Relaxed surfaces of Pt (Fm-3m)

Miller indices refer to the conventional cell with roughly a = 3.9 Å. A slab's termination, or an adsorbate's site, needn't be the most stable one. Unless it was free, the lattice is the bulk crystal's, which may come from another functional.

A (111) slab (Pt7), relaxed in r2SCAN+rVV10:
7
Lattice="2.7753 0 0 -1.3876 2.4035 0 0 0 27.8161" pbc="T T F"
Pt 0 0 7.1
Pt 0 1.602 9.395
Pt 1.388 0.801 11.653
Pt 0 0 13.908
Pt 0 1.602 16.163
Pt 1.388 0.801 18.421
Pt 0 0 20.716

A (110) slab (Pt22), relaxed in r2SCAN+rVV10:
22
Lattice="2.7753 0 0 0 7.8497 0 0 0 29.4841" pbc="T T F"
Pt 0 7.813 7.343
Pt 1.388 1.964 8.443
Pt 1.388 5.823 8.47
Pt 0 3.887 9.69
Pt 0 7.841 10.012
Pt 1.388 5.804 11.243
Pt 1.388 2.02 11.264
Pt 0 3.912 12.649
Pt 0 0.009 12.671
Pt 1.388 5.862 14.014
Pt 1.388 1.986 14.075
Pt 0 7.826 15.409
Pt 0 3.95 15.47
Pt 1.388 1.954 16.813
Pt 1.388 5.9 16.835
Pt 0 4.009 18.241
Pt 0 7.793 18.22
Pt 1.388 1.971 19.472
Pt 1.388 5.925 19.794
Pt 0 3.989 21.014
Pt 0 7.848 21.041
Pt 1.388 1.999 22.141

A (331) slab (Pt17), relaxed in r2SCAN+rVV10:
17
Lattice="2.7753 0 0 1.3876 6.0486 0 0 0 28.6267" pbc="T T F"
Pt 2.775 0.121 7.291
Pt 1.388 2.285 7.945
Pt 2.775 4.404 8.797
Pt 2.775 0.618 9.886
Pt 1.388 2.885 10.687
Pt 2.775 5.06 11.627
Pt 2.775 1.272 12.499
Pt 1.388 3.502 13.428
Pt 2.775 5.73 14.313
Pt 2.775 1.91 15.199
Pt 1.388 4.14 16.128
Pt 1.388 0.352 17
Pt 2.775 2.527 17.94
Pt 1.388 4.794 18.741
Pt 1.388 1.008 19.83
Pt 2.775 3.127 20.681
Pt 1.388 5.291 21.335

A (211) slab (Pt19), relaxed in r2SCAN+rVV10:
19
Lattice="2.7753 0 0 0 6.798 0 0 0 28.6408" pbc="T T F"
Pt 0 6.544 7.319
Pt 1.388 4.33 7.877
Pt 0 2.15 8.541
Pt 1.388 6.782 9.61
Pt 0 4.471 10.295
Pt 1.388 2.266 11.107
Pt 0 0.01 11.946
Pt 1.388 4.525 12.695
Pt 0 2.273 13.545
Pt 1.388 0 14.32
Pt 0 4.525 15.096
Pt 1.388 2.273 15.946
Pt 0 6.788 16.695
Pt 1.388 4.532 17.534
Pt 0 2.327 18.346
Pt 1.388 0.016 19.031
Pt 0 4.648 20.1
Pt 1.388 2.468 20.764
Pt 0 0.254 21.321
